Relaxed crystal structures

Sr3NbO5 (P4/mmm), relaxed in r2SCAN+rVV10:
{"group": "P4/mmm", "cell": {"a": 3.932, "c": 8.978}, "sites": [["Nb", "1a", 0, 0, 0], ["O", "2f", 0, 0.5, 0], ["O", "2g", 0, 0, 0.2335], ["Sr", "2h", 0.5, 0.5, 0.2172], ["Sr", "1b", 0, 0, 0.5], ["O", "1d", 0.5, 0.5, 0.5]]}

Sr3PdH4O (P4/mmm), relaxed in r2SCAN+rVV10:
{"group": "P4/mmm", "cell": {"a": 3.693, "c": 9.561}, "sites": [["Pd", "1a", 0, 0, 0], ["H", "2f", 0, 0.5, 0], ["H", "2g", 0, 0, 0.2453], ["Sr", "2h", 0.5, 0.5, 0.2044], ["Sr", "1b", 0, 0, 0.5], ["O", "1d", 0.5, 0.5, 0.5]]}

Sr3RhH4O (P4/mmm), relaxed in r2SCAN+rVV10:
{"group": "P4/mmm", "cell": {"a": 3.581, "c": 10.131}, "sites": [["Rh", "1a", 0, 0, 0], ["H", "2f", 0, 0.5, 0], ["H", "2g", 0, 0, 0.2593], ["Sr", "2h", 0.5, 0.5, 0.1967], ["Sr", "1b", 0, 0, 0.5], ["O", "1d", 0.5, 0.5, 0.5]]}

Sr4PdH3O3 (I4mm), relaxed in r2SCAN+rVV10:
{"group": "I4mm", "cell": {"a": 3.556, "c": 25.73}, "sites": [["Pd", "2a", 0, 0, 0], ["H", "4b", 0, 0.5, 0.0036], ["H", "2a", 0, 0, 0.1023], ["Sr", "2a", 0, 0, 0.1982], ["O", "2a", 0, 0, 0.2936], ["Sr", "2a", 0, 0, 0.4107], ["Sr", "2a", 0, 0, 0.5854], ["O", "2a", 0, 0, 0.6826], ["Sr", "2a", 0, 0, 0.8029], ["O", "2a", 0, 0, 0.8948]]}

Sr3ON4 (I4/mmm), relaxed in r2SCAN+rVV10:
{"group": "I4/mmm", "cell": {"a": 3.748, "c": 18.032}, "sites": [["O", "2a", 0, 0, 0], ["Sr", "4e", 0, 0, 0.1568], ["N", "4e", 0, 0, 0.2923], ["N", "4e", 0, 0, 0.3621], ["Sr", "2b", 0, 0, 0.5]]}

Sr7LaO8 (Fm-3m), relaxed in r2SCAN+rVV10:
{"group": "Fm-3m", "cell": {"a": 10.269}, "sites": [["La", "4a", 0, 0, 0], ["Sr", "4b", 0.5, 0.5, 0.5], ["Sr", "24d", 0, 0.25, 0.25], ["O", "24e", 0.2447, 0, 0], ["O", "8c", 0.25, 0.25, 0.25]]}

Sr4ONH2 (R-3m), relaxed in r2SCAN+rVV10:
{"group": "R-3m", "cell": {"a": 3.76, "c": 37.291}, "sites": [["N", "3a", 0, 0, 0], ["O", "3b", 0, 0, 0.5], ["Sr", "6c", 0, 0, 0.1283], ["Sr", "6c", 0, 0, 0.3699], ["H", "6c", 0, 0, 0.2448]]}

Sr8HO7 (Fm-3m), relaxed in r2SCAN+rVV10:
{"group": "Fm-3m", "cell": {"a": 10.297}, "sites": [["H", "4a", 0, 0, 0], ["O", "4b", 0.5, 0.5, 0.5], ["O", "24d", 0, 0.25, 0.25], ["Sr", "24e", 0.2562, 0, 0], ["Sr", "8c", 0.25, 0.25, 0.25]]}

Sr9HO8 (I4/mmm), relaxed in r2SCAN+rVV10:
{"group": "I4/mmm", "cell": {"a": 10.91, "c": 5.151}, "sites": [["H", "2a", 0, 0, 0], ["O", "8h", 0.3351, 0.3351, 0], ["O", "8i", 0.3302, 0, 0], ["Sr", "2b", 0, 0, 0.5], ["Sr", "8h", 0.173, 0.173, 0], ["Sr", "8j", 0.166, 0.5, 0]]}

Sr7YO8 (Fm-3m), relaxed in r2SCAN+rVV10:
{"group": "Fm-3m", "cell": {"a": 10.163}, "sites": [["Y", "4a", 0, 0, 0], ["Sr", "4b", 0.5, 0.5, 0.5], ["Sr", "24d", 0, 0.25, 0.25], ["O", "24e", 0.2351, 0, 0], ["O", "8c", 0.25, 0.25, 0.25]]}

Sr6Ca2YO9 (P-31m), relaxed in r2SCAN+rVV10:
{"group": "P-31m", "cell": {"a": 6.11, "c": 8.75}, "sites": [["Y", "1a", 0, 0, 0], ["Ca", "2c", "1/3", "2/3", 0], ["O", "6k", 0.3212, 0, 0.1471], ["Sr", "6k", 0.6648, 0, 0.3296], ["O", "1b", 0, 0, 0.5], ["O", "2d", "1/3", "2/3", 0.5]]}

Sr6Ca2ScO9 (P-31m), relaxed in r2SCAN:
{"group": "P-31m", "cell": {"a": 6.07, "c": 8.709}, "sites": [["Sc", "1a", 0, 0, 0], ["Ca", "2c", "1/3", "2/3", 0], ["O", "6k", 0.3089, 0, 0.1418], ["Sr", "6k", 0.6661, 0, 0.3269], ["O", "1b", 0, 0, 0.5], ["O", "2d", "1/3", "2/3", 0.5]]}

LiSr6Y2O9 (P-31m), relaxed in r2SCAN:
{"group": "P-31m", "cell": {"a": 6.089, "c": 8.748}, "sites": [["Li", "1a", 0, 0, 0], ["Y", "2c", "1/3", "2/3", 0], ["O", "6k", 0.3518, 0, 0.1448], ["Sr", "6k", 0.6714, 0, 0.3284], ["O", "1b", 0, 0, 0.5], ["O", "2d", "1/3", "2/3", 0.5]]}

Sr3MoO5 (P4/mmm), relaxed in r2SCAN+rVV10:
{"group": "P4/mmm", "cell": {"a": 3.873, "c": 8.984}, "sites": [["Mo", "1a", 0, 0, 0], ["O", "2f", 0, 0.5, 0], ["O", "2g", 0, 0, 0.2327], ["Sr", "2h", 0.5, 0.5, 0.217], ["Sr", "1b", 0, 0, 0.5], ["O", "1d", 0.5, 0.5, 0.5]]}

Sr6CaY2O9 (P-31m), relaxed in r2SCAN+rVV10:
{"group": "P-31m", "cell": {"a": 6.095, "c": 8.754}, "sites": [["Ca", "1a", 0, 0, 0], ["Y", "2c", "1/3", "2/3", 0], ["O", "6k", 0.3418, 0, 0.1434], ["Sr", "6k", 0.6677, 0, 0.3303], ["O", "1b", 0, 0, 0.5], ["O", "2d", "1/3", "2/3", 0.5]]}

Sr6Ca2YO9 (R-3), relaxed in r2SCAN+rVV10:
{"group": "R-3", "cell": {"a": 6.111, "c": 26.236}, "sites": [["Y", "3a", 0, 0, 0], ["Ca", "6c", 0, 0, 0.3334], ["O", "18f", 0.3214, 0.0001, 0.049], ["Sr", "18f", 0.6646, 0.0003, 0.1099], ["O", "6c", 0, 0, 0.1663], ["O", "3b", 0, 0, 0.5]]}

Sr6Ca2YO9 (P-3m1), relaxed in r2SCAN+rVV10:
{"group": "P-3m1", "cell": {"a": 3.535, "c": 26.192}, "sites": [["Y", "1a", 0, 0, 0], ["O", "2d", "1/3", "2/3", 0.0477], ["Sr", "2d", "1/3", "2/3", 0.8901], ["O", "2c", 0, 0, 0.1663], ["Sr", "2d", "1/3", "2/3", 0.2243], ["O", "2d", "1/3", "2/3", 0.7181], ["Ca", "2c", 0, 0, 0.3332], ["O", "2d", "1/3", "2/3", 0.3846], ["Sr", "2d", "1/3", "2/3", 0.5577], ["O", "1b", 0, 0, 0.5]]}
